Relaxed point defects in Hg3S4K2 (Pbcn)

Each is one defect in a periodic cell, named by the atoms that it adds and removes. Nearby atoms may have rearranged, and its site needn't be the most stable one. Unless it was free, the lattice is the bulk crystal's, which may come from another functional.

K in place of one Hg atom (Hg23K17S32, charge -1), relaxed in r2SCAN+rVV10:
72
Lattice="10.431 -6.6289 0 10.431 6.6289 0 0 0 13.5835" pbc="T T T"
K 6.49 1.539 0.026
K 9.257 -1.652 0.063
K 4.004 -1.486 0.076
K 16.926 1.597 0.081
K 9.149 4.902 0.054
S 11.85 -0.537 1.461
S 14.338 2.448 1.714
S 11.739 5.734 1.732
S 9.182 -4.383 1.848
S 3.894 2.322 1.783
S 6.694 -1.152 1.932
S 16.95 -1.099 1.856
S 8.969 2.225 1.852
Hg 13.794 0.465 3.046
Hg 10.432 0.528 3.243
Hg 12 3.903 3.212
K 11.988 -2.79 3.322
Hg 5.074 -2.75 3.396
Hg 15.571 -2.746 3.393
Hg 10.385 -5.997 3.459
Hg 8.619 -2.726 3.517
Hg 6.757 0.601 3.526
Hg 3.376 0.681 3.502
Hg 8.702 3.887 3.514
Hg 17.186 0.555 3.552
S 14.258 -1.075 4.874
S 11.769 2.231 4.863
S 6.65 -4.178 5
S 3.971 -1.155 4.984
S 9.296 -0.95 5.02
S 19.327 -0.916 5.008
S 6.509 2.388 5.069
S 11.865 -5.031 5.25
K 14.378 1.663 6.614
K 11.676 5.098 6.606
K 9.228 1.761 6.739
K 11.759 -1.946 6.812
K 16.826 -1.589 6.827
K 6.598 -1.539 6.784
K 9.181 -4.972 6.877
K 4.032 1.42 6.929
S 3.905 -2.383 8.526
S 11.832 0.859 8.517
S 14.311 -2.466 8.599
S 9.062 4.439 8.615
S 11.812 -5.739 8.682
S 9.092 -2.223 8.689
S 6.684 1.114 8.695
S 17.002 1.109 8.664
Hg 14.028 -0.58 10.048
Hg 12.096 2.739 9.98
Hg 3.562 -0.604 10.098
Hg 12.062 -3.903 10.152
Hg 10.461 -0.568 10.194
Hg 5.251 2.699 10.22
Hg 15.628 2.751 10.184
Hg 10.355 6.04 10.19
Hg 6.879 -0.596 10.336
Hg 17.263 -0.581 10.323
Hg 8.814 2.733 10.26
Hg 8.779 -3.898 10.355
S 11.884 4.48 11.614
S 11.821 -2.171 11.745
S 3.897 1.099 11.745
S 14.28 1.129 11.695
S 6.6 -2.422 11.843
S 17.038 -2.426 11.823
S 9.113 0.935 11.8
S 19.469 0.882 11.847
K 11.715 -4.922 13.53
K 14.392 -1.585 13.534
K 11.673 2.023 13.507

Hg in place of one S atom (Hg25K16S31, charge +2), relaxed in r2SCAN+rVV10:
72
Lattice="10.431 -6.6289 0 10.431 6.6289 0 0 0 13.5835" pbc="T T T"
S 11.569 -0.848 1.654
S 9.058 -4.371 1.825
S 16.986 -1.05 1.818
S 3.887 2.376 1.809
S 14.27 2.447 1.827
S 11.796 5.728 1.78
S 6.603 -1.116 1.912
S 8.988 2.171 1.985
Hg 12.826 -2.519 2.819
Hg 9.99 -6.302 3.05
Hg 3.662 0.522 3.291
Hg 13.939 0.627 3.332
Hg 12.147 3.892 3.291
Hg 5.264 -2.707 3.422
Hg 16.139 -2.724 3.414
Hg 8.902 -2.718 3.518
Hg 10.473 0.539 3.47
Hg 17.141 0.639 3.486
Hg 6.933 0.571 3.563
Hg 8.949 3.853 3.634
Hg 11.732 -4.511 4.812
S 14.135 -1.276 4.792
S 11.828 2.18 4.933
S 3.779 -1.126 4.964
S 9.111 -0.955 5.083
S 6.475 2.334 5.133
S 16.973 2.398 5.051
S 9.121 5.752 5.068
K 14.366 1.562 6.818
K 11.662 -1.66 6.888
K 6.491 -1.564 6.86
K 16.844 -1.59 6.873
K 9.19 1.737 6.863
K 11.662 4.8 6.86
K 8.983 -4.916 6.987
K 4.052 1.383 7.001
S 11.708 -5.671 8.413
S 3.878 -2.366 8.531
S 14.266 -2.437 8.549
S 11.771 0.93 8.58
S 9.02 -2.173 8.738
S 16.923 1.081 8.7
S 6.672 1.162 8.722
S 9.001 4.466 8.665
Hg 12.052 -3.895 9.986
Hg 13.998 -0.559 10.016
Hg 3.578 -0.594 10.097
Hg 12.064 2.754 10.09
Hg 10.417 6.093 10.12
Hg 5.216 2.749 10.212
Hg 15.629 2.767 10.179
Hg 6.882 -0.576 10.33
Hg 10.451 -0.55 10.252
Hg 8.785 2.75 10.309
Hg 8.791 -3.881 10.382
Hg 17.268 -0.582 10.371
S 11.785 -2.245 11.688
S 3.798 1.147 11.696
S 14.202 1.155 11.67
S 11.835 4.528 11.663
S 6.528 -2.396 11.834
S 19.47 0.866 11.828
S 16.986 -2.427 11.865
S 9.109 0.96 11.86
K 14.36 -1.51 13.413
K 11.661 -4.915 13.488
K 9.125 -1.758 13.509
K 3.957 -1.561 13.542
K 6.475 1.506 13.547
K 16.842 1.594 13.534
K 9.19 4.766 13.526
K 11.679 1.835 13.571

Hg in place of one S atom (Hg25K16S31, charge -2), relaxed in r2SCAN+rVV10:
72
Lattice="10.431 -6.6289 0 10.431 6.6289 0 0 0 13.5835" pbc="T T T"
K 11.662 2.134 0.025
K 9.242 -1.711 0.123
K 6.481 1.59 0.06
K 9.064 4.947 0.136
K 11.607 -4.934 0.157
S 11.89 5.404 1.382
S 11.879 -0.496 1.497
S 14.393 2.424 1.715
S 8.811 -4.455 1.814
S 3.887 2.331 1.754
S 16.867 -1.151 1.921
S 6.621 -1.06 1.857
S 8.939 2.265 1.911
Hg 13.991 0.496 3.104
Hg 11.842 -2.714 3.222
Hg 3.365 0.483 3.217
Hg 12.007 3.859 3.154
Hg 10.484 0.561 3.274
Hg 5.261 -2.77 3.351
Hg 10.777 -5.986 3.532
Hg 15.421 -2.765 3.487
Hg 8.795 -2.736 3.488
Hg 6.748 0.612 3.54
Hg 17.455 0.567 3.536
Hg 8.677 3.921 3.585
S 3.885 -1.177 4.894
S 9.053 -0.807 4.95
S 11.728 2.275 4.904
S 6.648 -4.163 5.037
S 14.309 -0.985 4.962
S 6.377 2.348 5.126
S 19.233 -0.979 5.179
Hg 12.312 -4.439 5.491
K 11.691 -1.493 6.644
K 14.392 1.732 6.594
K 11.621 4.995 6.601
K 9.138 1.872 6.705
K 9.134 -4.97 6.821
K 6.618 -1.567 6.772
K 16.738 -1.648 6.866
K 4.256 1.085 7.153
S 3.97 -2.317 8.481
S 11.756 0.891 8.501
S 14.214 -2.538 8.598
S 1.333 0.827 8.576
S 16.989 1.07 8.631
S 9.128 -2.237 8.671
S 8.986 4.406 8.702
S 6.799 1.131 8.821
Hg 14.036 -0.641 10.04
Hg 12.06 2.725 9.967
Hg 12.037 -3.947 10.054
Hg 3.54 -0.641 10.146
Hg 15.607 2.71 10.112
Hg 10.492 -0.583 10.233
Hg 10.386 6.022 10.181
Hg 8.813 -3.921 10.339
Hg 17.298 -0.605 10.304
Hg 5.205 2.693 10.264
Hg 6.92 -0.648 10.379
Hg 8.822 2.702 10.36
S 14.216 1.12 11.633
S 11.932 4.463 11.569
S 11.783 -2.275 11.729
S 6.65 -2.532 11.796
S 16.977 -2.407 11.849
S 19.472 0.848 11.823
S 3.836 1.088 11.766
S 9.164 0.9 11.889
K 4.138 -1.616 13.531
K 14.326 -1.605 13.569
K 16.826 1.444 13.576

Hg in place of one S atom (Hg25K16S31, charge -4), relaxed in r2SCAN+rVV10:
72
Lattice="10.431 -6.6289 0 10.431 6.6289 0 0 0 13.5835" pbc="T T T"
K 11.729 -4.812 0.142
K 6.719 1.564 0.094
K 11.722 2.123 0.128
K 9.157 5.085 0.21
K 4.038 -1.194 0.252
K 16.671 1.621 0.287
Hg 11.566 -0.93 0.831
S 4.185 2.17 1.737
S 14.249 2.852 1.843
S 8.984 -4.422 1.86
S 16.988 -1.079 1.879
S 6.829 -1.042 1.901
S 1.331 -0.803 1.888
S 9.063 2.457 1.873
Hg 13.804 0.021 2.358
Hg 12.059 -2.774 2.977
Hg 10.813 0.388 3.296
Hg 12.185 3.812 3.279
Hg 15.437 -2.784 3.449
Hg 5.315 -2.567 3.435
Hg 10.31 -5.929 3.479
Hg 8.865 -2.686 3.521
Hg 3.381 0.659 3.47
Hg 7.204 0.628 3.595
Hg 8.764 4.036 3.605
Hg 16.862 0.491 3.719
S 14.736 -0.99 5.036
S 11.903 -4.725 5.108
S 6.577 -4.133 5.059
S 3.977 -1.061 5.071
S 19.301 -0.726 5.103
S 6.664 2.427 5.092
S 11.592 2.472 5.169
S 8.93 -1.086 5.289
K 11.911 -1.62 6.265
K 14.308 1.744 6.439
K 11.623 5.207 6.522
K 9.216 -4.673 6.737
K 4.056 1.594 6.787
K 9.185 1.625 6.825
K 6.394 -1.629 6.934
K 16.996 -1.685 6.954
S 14.311 -2.444 8.573
S 1.349 0.792 8.577
S 11.858 0.823 8.596
S 14.179 4.196 8.588
S 6.627 1.084 8.721
S 17.049 1.112 8.682
S 9.152 4.371 8.696
S 9.017 -2.186 8.753
Hg 12.025 -3.929 9.996
Hg 12.048 2.742 10.033
Hg 3.537 -0.601 10.133
Hg 14.004 -0.617 10.071
Hg 10.538 -0.645 10.241
Hg 15.502 2.633 10.15
Hg 5.197 2.707 10.192
Hg 10.39 6.07 10.245
Hg 8.741 -3.936 10.328
Hg 17.32 -0.589 10.332
Hg 8.831 2.653 10.323
Hg 6.839 -0.621 10.379
S 11.806 -2.315 11.744
S 11.856 4.47 11.698
S 6.32 -2.461 11.817
S 9.136 0.821 11.83
S 14.257 1.032 11.765
S 3.905 1.127 11.758
S 6.738 4.135 11.762
S 9.011 -5.716 11.893
K 8.874 -2.053 13.381
K 14.604 -1.929 13.411

Hg in place of one S atom (Hg25K16S31, charge +1, atomic moments summing to 0.6 μB), relaxed in r2SCAN+rVV10:
72
Lattice="10.431 -6.6289 0 10.431 6.6289 0 0 0 13.5835" pbc="T T T"
K 9.221 -1.673 0.021
K 6.438 1.533 0
K 16.877 1.584 0.008
S 11.81 -0.782 1.709
S 11.768 5.712 1.717
S 9.086 -4.358 1.839
S 14.267 -4.182 1.784
S 14.292 2.479 1.775
S 6.614 -1.102 1.872
S 17.04 -1.065 1.884
S 8.986 2.193 1.902
Hg 9.996 -6.327 3.05
Hg 3.7 0.575 3.226
Hg 13.914 0.568 3.185
Hg 12.111 3.908 3.261
Hg 5.29 -2.723 3.378
Hg 12.242 -2.668 3.366
Hg 15.754 -2.73 3.383
Hg 10.476 0.6 3.371
Hg 6.934 0.584 3.533
Hg 8.938 -2.718 3.55
Hg 17.127 0.618 3.554
Hg 8.778 3.842 3.594
S 3.825 -1.095 4.894
S 14.26 -1.119 4.868
S 11.804 2.221 4.916
Hg 11.769 -4.948 5.03
S 9.103 -0.874 5.036
S 6.593 -4.177 5.051
S 6.548 2.397 5.061
S 9.073 5.721 5.053
K 14.382 1.585 6.736
K 11.68 -1.692 6.8
K 6.513 -1.54 6.827
K 9.203 1.784 6.823
K 11.688 4.843 6.792
K 16.841 -1.594 6.86
K 8.981 -4.979 7.008
K 4.137 1.413 6.963
S 11.755 -5.68 8.442
S 3.901 -2.379 8.519
S 11.786 0.907 8.548
S 14.267 -2.447 8.555
S 9.044 -2.2 8.704
S 16.913 1.08 8.708
S 6.691 1.153 8.731
S 9.023 4.474 8.655
Hg 12.053 -3.892 10.006
Hg 14 -0.58 10.039
Hg 3.582 -0.6 10.071
Hg 12.067 2.734 10.054
Hg 10.425 6.089 10.134
Hg 10.439 -0.556 10.214
Hg 5.211 2.738 10.215
Hg 15.612 2.76 10.207
Hg 6.889 -0.579 10.346
Hg 8.793 2.754 10.293
Hg 8.787 -3.877 10.383
Hg 17.254 -0.586 10.37
S 11.849 4.497 11.637
S 11.803 -2.215 11.682
S 3.798 1.126 11.687
S 14.223 1.129 11.694
S 9.066 -5.758 11.828
S 6.588 -2.418 11.835
S 9.101 0.953 11.835
S 16.985 -2.432 11.859
K 11.684 -4.859 13.534
K 3.979 -1.559 13.532
K 14.375 -1.544 13.529
K 9.18 4.786 13.528
K 11.683 1.853 13.561

Hg in place of one S atom (Hg25K16S31, charge -1, atomic moments summing to 0.6 μB), relaxed in r2SCAN+rVV10:
72
Lattice="10.431 -6.6289 0 10.431 6.6289 0 0 0 13.5835" pbc="T T T"
K 16.87 1.524 0.047
K 6.446 1.576 0.048
K 11.639 -4.882 0.079
K 9.251 -1.687 0.106
K 9.115 4.891 0.05
S 11.889 -0.568 1.548
S 11.799 5.561 1.589
S 14.344 2.455 1.737
S 8.971 -4.451 1.841
S 6.614 -1.085 1.836
S 3.848 2.367 1.778
S 16.945 -1.139 1.91
S 8.967 2.213 1.864
Hg 13.956 0.523 3.136
Hg 3.603 0.518 3.247
Hg 12.069 3.842 3.203
Hg 5.319 -2.77 3.339
Hg 10.483 0.565 3.292
Hg 10.454 -6.177 3.379
Hg 11.959 -2.587 3.384
Hg 8.903 -2.764 3.528
Hg 15.495 -2.75 3.466
Hg 6.865 0.571 3.534
Hg 8.677 3.857 3.542
Hg 17.285 0.544 3.583
S 3.881 -1.183 4.883
S 11.773 2.218 4.91
S 6.654 -4.175 5.033
S 14.385 -0.981 4.962
S 9.042 -0.824 4.964
S 6.452 2.356 5.073
S 8.869 5.615 5.111
Hg 12.019 -4.778 5.204
K 11.646 4.955 6.649
K 11.726 -1.64 6.692
K 14.409 1.689 6.663
K 9.174 1.834 6.74
K 6.554 -1.562 6.799
K 9.07 -5.024 6.89
K 16.808 -1.663 6.897
K 4.167 1.284 7.032
S 11.762 -5.732 8.533
S 3.906 -2.355 8.513
S 11.782 0.891 8.526
S 14.239 -2.493 8.583
S 9.095 -2.225 8.667
S 16.958 1.083 8.674
S 9.026 4.432 8.685
S 6.727 1.131 8.761
Hg 14.013 -0.606 10.04
Hg 12.063 2.736 10.006
Hg 12.037 -3.92 10.06
Hg 3.562 -0.609 10.105
Hg 10.459 -0.577 10.213
Hg 5.209 2.713 10.232
Hg 15.612 2.74 10.176
Hg 10.413 6.065 10.162
Hg 8.795 -3.898 10.342
Hg 17.278 -0.586 10.345
Hg 8.812 2.725 10.332
Hg 6.903 -0.607 10.369
S 11.874 4.481 11.613
S 11.795 -2.234 11.717
S 3.814 1.111 11.73
S 14.231 1.121 11.671
S 6.615 -2.469 11.822
S 16.988 -2.426 11.844
S 9.112 0.907 11.849
S 19.471 0.87 11.821
K 4.034 -1.574 13.55
K 14.365 -1.573 13.559
K 11.663 2.03 13.565

Hg in place of one S atom (Hg25K16S31, charge -3, atomic moments summing to 0.6 μB), relaxed in r2SCAN+rVV10:
72
Lattice="10.431 -6.6289 0 10.431 6.6289 0 0 0 13.5835" pbc="T T T"
K 6.684 1.531 0.04
K 11.747 -4.835 0.122
K 11.714 2.145 0.104
K 4.028 -1.324 0.216
K 16.72 1.608 0.199
K 9.13 5.06 0.197
Hg 11.451 -0.873 0.947
S 4.182 2.218 1.731
S 8.998 -4.467 1.845
S 11.773 5.774 1.837
S 6.811 -1.082 1.866
S 16.938 -1.056 1.885
S 9.054 2.367 1.909
S 14.279 2.669 1.864
Hg 13.486 0.151 2.859
Hg 12.087 -2.815 2.99
Hg 12.231 3.859 3.3
Hg 8.918 -2.679 3.45
Hg 5.329 -2.649 3.401
Hg 10.71 0.587 3.39
Hg 3.415 0.673 3.448
Hg 10.337 -5.969 3.454
Hg 15.47 -2.755 3.451
Hg 7.005 0.623 3.53
Hg 8.769 3.989 3.605
Hg 16.963 0.547 3.673
S 3.997 -1.097 5.001
S 14.718 -0.956 5.032
S 11.916 -4.79 5.091
S 6.655 -4.121 5.061
S 9.096 -0.964 5.107
S 19.324 -0.78 5.083
S 6.619 2.393 5.082
S 11.664 2.495 5.184
K 11.93 -1.722 6.355
K 14.38 1.756 6.519
K 11.663 5.229 6.561
K 9.243 -4.77 6.765
K 6.507 -1.546 6.822
K 4.041 1.523 6.826
K 9.202 1.688 6.826
K 16.982 -1.687 6.952
S 3.809 -2.39 8.539
S 14.31 -2.462 8.583
S 1.348 0.84 8.614
S 11.856 0.822 8.565
S 9.062 -2.187 8.696
S 6.644 1.108 8.718
S 17.05 1.102 8.691
S 9.123 4.389 8.708
Hg 12.044 2.743 9.993
Hg 12.04 -3.924 10.065
Hg 3.55 -0.612 10.134
Hg 13.993 -0.624 10.07
Hg 15.481 2.641 10.123
Hg 10.528 -0.632 10.227
Hg 5.192 2.7 10.225
Hg 10.376 6.073 10.242
Hg 8.727 -3.942 10.265
Hg 6.837 -0.628 10.338
Hg 17.292 -0.598 10.348
Hg 8.815 2.671 10.339
S 14.232 1.05 11.748
S 11.866 4.469 11.657
S 6.335 -2.465 11.777
S 11.811 -2.281 11.765
S 9.154 0.837 11.834
S 3.899 1.099 11.773
S 6.66 4.162 11.819
S 9.009 -5.695 11.871
K 8.894 -2.112 13.317
K 14.514 -1.751 13.544

Hg in place of one K atom (Hg25K15S32, charge +1), relaxed in r2SCAN+rVV10:
72
Lattice="10.431 -6.6289 0 10.431 6.6289 0 0 0 13.5835" pbc="T T T"
K 9.109 -1.744 0.022
K 16.826 1.559 -0.001
K 6.413 1.662 0.032
K 9.19 4.899 0.063
S 14.227 -4.204 1.745
S 11.724 -0.872 1.746
S 17.013 -1.175 1.826
S 6.483 -1.03 1.797
S 14.213 2.486 1.79
S 8.97 -4.428 1.901
S 1.423 -0.844 1.851
S 9.017 2.172 1.931
Hg 5.528 -2.815 3.221
Hg 12.067 -2.718 3.236
Hg 14.021 0.615 3.255
Hg 12.079 3.894 3.266
Hg 10.412 -6.01 3.441
Hg 15.577 -2.716 3.362
Hg 3.556 0.674 3.357
Hg 8.866 -2.718 3.544
Hg 17.29 0.511 3.479
Hg 6.95 0.616 3.48
Hg 10.511 0.574 3.464
Hg 8.808 3.936 3.506
S 11.812 -4.419 4.895
S 14.202 -1.117 4.867
S 8.966 -0.871 5.039
S 19.421 -0.874 5.024
S 11.794 2.249 4.956
S 16.884 2.321 4.99
S 6.5 2.42 5.032
S 3.943 -0.877 5.154
Hg 5.063 0.689 6.653
K 11.68 5.002 6.736
K 11.66 -1.811 6.762
K 16.807 -1.601 6.837
K 14.313 1.482 6.786
K 9.178 1.814 6.81
K 9.226 -4.937 6.879
K 6.587 -2.139 7.056
S 14.225 -2.406 8.55
S 11.727 0.91 8.543
S 14.207 4.17 8.546
S 11.857 -5.698 8.577
S 6.502 1.213 8.576
S 16.986 1.165 8.614
S 9.038 4.505 8.657
S 9.107 -2.183 8.764
Hg 14.041 -0.562 10.042
Hg 3.578 -0.548 9.968
Hg 12.057 2.76 10.031
Hg 12.034 -3.856 10.078
Hg 6.889 -0.547 10.247
Hg 15.61 2.726 10.19
Hg 10.497 6.109 10.186
Hg 10.56 -0.553 10.253
Hg 17.337 -0.541 10.26
Hg 8.808 2.824 10.32
Hg 5.025 2.853 10.286
Hg 8.778 -3.878 10.403
S 8.886 0.876 11.7
S 3.858 1.084 11.689
S 14.213 1.133 11.699
S 11.724 4.41 11.726
S 6.54 -2.395 11.759
S 17.02 -2.383 11.772
S 11.77 -2.208 11.786
S 19.438 0.86 11.838
K 3.909 -1.564 13.487
K 11.596 1.705 13.494
K 11.636 -4.909 13.551
K 14.372 -1.546 13.554
